Relaxed structures from a DFT study of these cases:
- bulk polar (Pca21) Hf0.5Zr0.5O2; ordered alloy, stress-free
- bulk fcc Ir; stress-free
- a shorted capacitor of polar (Pca21) Hf0.5Zr0.5O2 (001) between Ir(110) electrodes; 8 cation planes thick, ordered alloy, fcc Ir strained to fit the film, abrupt single-domain model

They can include metastable forms, forms that only their symmetry keeps from distorting, and reference structures, such as a clean host or a free molecule. Many lattices were held, and may come from another functional. Learned potentials proposed many of the starting structures, and made any amorphous part.

A periodic stack of film and electrode (24 Hf, 56 Ir, 96 O and 24 Zr atoms), relaxed in r2SCAN+rVV10 with its third lattice vector free:
200
Lattice="5.2453 0 0 0.0046 15.1053 0 0.8191 0.003 31.0499" pbc="T T T"
Hf 5.134 4.979 0
Zr 2.463 12.751 0.109
Hf 5.081 14.909 0.088
Hf 5.09 9.89 0.176
O 3.356 0.873 0.697
O 0.765 1.538 0.679
O 3.412 5.971 0.659
O 0.765 6.62 0.749
O 3.336 10.988 0.714
O 0.705 11.661 0.723
O 4.038 3.517 1.052
O 1.412 3.969 1.189
O 4.023 8.566 1.359
O 1.398 8.984 1.359
O 4.024 13.622 1.359
O 1.376 14.051 1.355
Hf 0.176 2.596 2.456
Zr 2.795 4.97 2.464
Hf 0.208 7.612 2.599
Zr 2.81 9.991 2.599
Hf 0.192 12.65 2.595
Zr 2.818 15.041 2.599
O 4.586 0.908 3.229
O 1.918 1.641 3.191
O 4.576 5.91 3.209
O 1.961 6.639 3.247
O 1.964 11.712 3.242
O 4.601 10.936 3.253
O 3.856 3.566 3.69
O 1.211 3.964 3.739
O 3.894 8.591 3.847
O 1.253 9.001 3.848
O 3.896 13.636 3.84
O 1.248 14.045 3.841
Zr 2.462 2.604 5.035
Hf 5.093 4.924 5.033
Zr 2.478 7.622 5.115
Hf 5.098 9.953 5.114
Zr 2.477 12.671 5.12
Hf 5.099 15.006 5.093
O 3.312 0.867 5.705
O 3.335 5.89 5.726
O 0.686 6.634 5.75
O 3.324 10.926 5.743
O 0.706 1.612 5.75
O 0.693 11.683 5.769
O 4.043 3.549 6.282
O 1.397 3.975 6.297
O 4.037 8.588 6.365
O 1.392 8.999 6.36
O 4.041 13.637 6.354
O 1.392 14.046 6.355
Hf 5.436 2.61 7.58
Zr 2.812 4.939 7.59
Hf 5.436 7.63 7.618
Zr 2.811 9.977 7.632
Hf 5.435 12.678 7.619
Zr 2.812 15.026 7.615
O 1.956 1.651 8.245
O 1.968 6.673 8.242
O 4.592 0.893 8.261
O 4.585 5.916 8.276
O 4.594 10.953 8.282
O 1.967 11.719 8.251
O 3.888 3.56 8.84
O 1.243 3.984 8.847
O 3.894 8.593 8.878
O 1.247 9.008 8.878
O 3.893 13.641 8.868
O 1.249 14.055 8.871
Zr 2.466 2.599 10.128
Hf 5.087 4.928 10.121
Zr 2.472 7.623 10.145
Hf 5.092 9.961 10.138
Zr 2.475 12.669 10.138
Hf 5.095 15.009 10.128
O 3.303 0.849 10.744
O 0.681 1.634 10.776
O 3.309 5.877 10.76
O 0.677 6.661 10.775
O 3.31 10.917 10.756
O 0.683 11.698 10.772
O 4.029 3.55 11.389
O 1.383 3.984 11.39
O 4.03 8.585 11.401
O 1.387 9.013 11.4
O 4.036 13.627 11.392
O 1.388 14.053 11.391
Hf 5.44 2.606 12.646
Hf 5.445 7.639 12.646
Hf 5.445 12.656 12.635
Zr 2.824 15.015 12.646
Zr 2.814 4.943 12.661
Zr 2.819 9.994 12.659
O 4.627 0.839 13.232
O 2.003 1.686 13.219
O 1.998 6.718 13.223
O 4.641 10.896 13.24
O 2.008 11.768 13.219
O 4.629 5.879 13.254
O 3.912 3.54 13.933
O 1.262 3.991 13.938
O 3.908 8.573 13.932
O 1.269 9.036 13.935
O 3.917 13.596 13.923
O 1.262 14.061 13.924
Zr 2.476 2.554 15.145
Hf 5.085 4.971 15.145
Hf 5.056 14.974 15.141
Zr 2.439 7.641 15.168
Hf 5.054 9.924 15.159
Zr 2.436 12.712 15.165
O 3.233 0.751 15.607
O 0.596 1.679 15.609
O 3.221 5.817 15.608
O 3.271 10.91 15.598
O 0.65 11.712 15.645
O 0.608 6.764 15.652
O 3.971 3.509 16.49
O 1.314 4.03 16.499
O 3.927 8.545 16.516
O 1.312 9.041 16.502
O 3.964 13.607 16.496
O 1.279 14.12 16.51
Hf 5.473 2.512 17.483
Zr 2.842 4.977 17.551
Zr 2.768 10.129 17.579
Hf 5.413 12.551 17.565
Hf 5.446 7.694 17.699
Zr 2.828 14.948 17.733
O 2.071 1.743 17.819
O 4.661 5.836 17.841
O 4.595 0.803 18.043
O 1.963 6.731 18.036
O 4.715 10.672 17.981
O 2.102 12.055 17.978
Ir 4.556 9.454 19.775
Ir 1.92 13.237 19.822
Ir 1.902 1.866 19.911
Ir 4.509 1.852 19.922
Ir 4.531 5.744 19.926
Ir 1.882 5.762 19.933
Ir 1.901 9.447 19.958
Ir 4.517 13.262 19.954
Ir 0.576 3.809 21.144
Ir 3.198 3.782 21.111
Ir 3.217 7.637 21.226
Ir 0.583 11.345 21.215
Ir 3.214 11.359 21.191
Ir 0.58 15.088 21.231
Ir 0.575 7.646 21.272
Ir 3.196 15.086 21.257
Ir 4.511 5.659 22.541
Ir 1.881 1.93 22.568
Ir 4.509 1.929 22.603
Ir 1.885 5.668 22.575
Ir 4.513 9.52 22.618
Ir 1.899 13.204 22.593
Ir 1.893 9.507 22.69
Ir 4.513 13.232 22.695
Ir 3.213 7.475 23.905
Ir 3.2 0.031 23.998
Ir 5.832 0.031 24.001
Ir 3.196 3.811 24.005
Ir 5.822 3.816 24.007
Ir 5.83 7.554 24.019
Ir 3.199 11.39 24.054
Ir 5.835 11.391 24.065
Ir 1.883 1.892 25.396
Ir 4.513 1.885 25.364
Ir 1.871 5.671 25.422
Ir 4.519 5.679 25.449
Ir 1.812 9.487 25.43
Ir 4.563 9.522 25.402
Ir 1.904 13.323 25.456
Ir 4.516 13.318 25.457
O 3.216 8.118 25.818
Ir 3.208 3.744 26.73
Ir 5.825 3.786 26.78
Ir 5.829 11.382 26.788
Ir 3.207 11.331 26.85
Ir 3.194 0.142 26.979
Ir 5.809 0.14 26.972
Ir 5.871 7.181 27.319
Ir 3.254 7.127 27.614
Ir 4.546 9.405 28.047
Ir 1.92 9.413 28.051
Ir 1.896 13.212 28.095
Ir 4.521 13.214 28.077
Ir 1.85 1.984 28.286
Ir 4.48 2.071 28.291
Ir 4.544 5.159 28.535
Ir 1.896 5.288 28.576
O 1.805 3.524 29.742
O 1.92 13.865 29.948
O 4.585 8.893 29.969
O 1.959 8.972 29.978
O 4.563 13.824 29.955
Zr 3.264 2.533 30.973
Zr 3.298 7.719 31.045
